Relaxed crystal structures

NdAgOS (P4/nmm), relaxed in HSE06:
{"group": "P4/nmm", "origin": 2, "cell": {"a": 4.015, "c": 9.068}, "sites": [["Ag", "2a", 0.75, 0.25, 0], ["Nd", "2c", 0.25, 0.25, 0.3694], ["O", "2b", 0.75, 0.25, 0.5], ["S", "2c", 0.25, 0.25, 0.8041]]}

SrCuTeF (P4/nmm), relaxed in HSE06:
{"group": "P4/nmm", "origin": 2, "cell": {"a": 4.251, "c": 9.29}, "sites": [["Sr", "2c", 0.25, 0.25, 0.3552], ["Cu", "2a", 0.75, 0.25, 0], ["Te", "2c", 0.25, 0.25, 0.8251], ["F", "2b", 0.75, 0.25, 0.5]]}
